Relaxed surfaces of ZnAl2GeP4 (I-42m)

Miller indices refer to the conventional cell with roughly a = 5.5 Å, c = 10.8 Å. A slab's termination, or an adsorbate's site, needn't be the most stable one. Unless it was free, the lattice is the bulk crystal's, which may come from another functional.

A (102) slab with H added as an adsorbate (8 Al, 4 Ge, 1 H, 16 P and 4 Zn atoms, net moment 1 μB), relaxed in r2SCAN with the first 16 atoms held:
33
Lattice="5.4698 0 0 0 15.3893 0 0 0 19.748" pbc="T T F"
P 4.151 7.699 5.489
P 4.077 11.546 5.5
P 4.162 3.794 5.575
P 4.039 15.295 5.586
Zn 2.981 5.781 6.12
Al 2.982 1.925 6.218
Al 3.017 9.548 6.171
Ge 2.998 13.36 6.222
Al 5.272 7.635 7.533
Al 5.387 15.349 7.539
Ge 5.317 3.845 7.569
Zn 5.351 11.481 7.58
P 1.206 1.915 7.696
P 1.23 5.724 7.678
P 1.248 9.553 7.698
P 1.277 13.417 7.725
P 3.976 3.82 9.539
P 4.033 15.291 9.514
Zn 2.686 1.833 9.59
P 3.969 7.642 9.57
P 3.951 11.463 9.569
Al 2.537 5.743 9.702
Ge 2.594 9.535 9.677
Al 2.611 13.414 9.72
Al 0.235 3.959 11.076
Zn 0.249 7.606 11.124
Al 0.259 11.427 11.067
P 1.135 1.793 11.413
Ge 5.343 15.192 11.428
P 1.447 9.551 11.677
P 1.33 13.4 11.706
P 1.455 5.706 11.789
H 1.85 1.764 12.631

A (102) slab with H added as an adsorbate (8 Al, 4 Ge, 1 H, 16 P and 4 Zn atoms, net moment 0.3 μB), relaxed in r2SCAN with the first 16 atoms held:
33
Lattice="5.4698 0 0 0 15.3893 0 0 0 19.748" pbc="T T F"
P 4.151 7.699 5.489
P 4.077 11.546 5.5
P 4.162 3.794 5.575
P 4.039 15.295 5.586
Zn 2.981 5.781 6.12
Al 2.982 1.925 6.218
Al 3.017 9.548 6.171
Ge 2.998 13.36 6.222
Al 5.272 7.635 7.533
Al 5.387 15.349 7.539
Ge 5.317 3.845 7.569
Zn 5.351 11.481 7.58
P 1.206 1.915 7.696
P 1.23 5.724 7.678
P 1.248 9.553 7.698
P 1.277 13.417 7.725
P 4.018 15.33 9.529
P 3.988 3.777 9.551
Al 2.618 5.725 9.606
P 3.961 7.669 9.573
P 3.952 11.468 9.555
Zn 2.566 1.845 9.7
Ge 2.58 9.565 9.658
Al 2.609 13.417 9.731
Ge 0.36 15.318 10.924
Al 0.256 3.569 11.061
Zn 0.19 7.813 11.123
Al 0.245 11.476 11.053
P 1.164 5.679 11.511
P 1.478 9.621 11.707
P 1.324 13.411 11.738
P 1.375 1.747 11.831
H 2.072 5.605 12.591

A (102) slab with H added as an adsorbate (8 Al, 4 Ge, 1 H, 16 P and 4 Zn atoms, net moment 1 μB), relaxed in r2SCAN with the first 16 atoms held:
33
Lattice="5.4698 0 0 0 15.3893 0 0 0 19.748" pbc="T T F"
P 4.151 7.699 5.489
P 4.077 11.546 5.5
P 4.162 3.794 5.575
P 4.039 15.295 5.586
Zn 2.981 5.781 6.12
Al 2.982 1.925 6.218
Al 3.017 9.548 6.171
Ge 2.998 13.36 6.222
Al 5.272 7.635 7.533
Al 5.387 15.349 7.539
Ge 5.317 3.845 7.569
Zn 5.351 11.481 7.58
P 1.206 1.915 7.696
P 1.23 5.724 7.678
P 1.248 9.553 7.698
P 1.277 13.417 7.725
P 3.977 3.758 9.538
P 4.055 15.319 9.51
Al 2.606 5.7 9.636
P 3.948 7.659 9.563
P 3.953 11.474 9.565
Zn 2.573 1.794 9.704
Ge 2.584 9.572 9.665
Al 2.631 13.449 9.73
Al 0.252 3.54 11.074
Zn 0.193 7.796 11.116
Al 0.256 11.495 11.068
Ge 5.413 15.312 11.413
P 1.113 5.662 11.458
P 1.466 9.613 11.695
P 1.319 13.445 11.674
P 1.386 1.713 11.768
H 4.421 15.268 12.581

A (102) slab (8 Al, 4 Ge, 16 P and 4 Zn atoms), relaxed in r2SCAN with the first 16 atoms held:
32
Lattice="5.4698 0 0 0 15.3893 0 0 0 19.748" pbc="T T F"
P 4.151 7.699 5.489
P 4.077 11.546 5.5
P 4.162 3.794 5.575
P 4.039 15.295 5.586
Zn 2.981 5.781 6.12
Al 2.982 1.925 6.218
Al 3.017 9.548 6.171
Ge 2.998 13.36 6.222
Al 5.272 7.635 7.533
Al 5.387 15.349 7.539
Ge 5.317 3.845 7.569
Zn 5.351 11.481 7.58
P 1.206 1.915 7.696
P 1.23 5.724 7.678
P 1.248 9.553 7.698
P 1.277 13.417 7.725
P 3.983 3.817 9.544
P 4.011 15.338 9.523
P 3.965 7.642 9.571
P 3.941 11.448 9.554
Zn 2.621 1.892 9.665
Al 2.534 5.734 9.714
Ge 2.58 9.521 9.682
Al 2.653 13.404 9.708
Al 0.247 11.436 11.031
Ge 0.263 15.386 11.025
Al 0.28 3.822 11.075
Zn 0.248 7.584 11.13
P 1.334 1.818 11.743
P 1.427 9.57 11.678
P 1.305 13.454 11.663
P 1.42 5.668 11.76
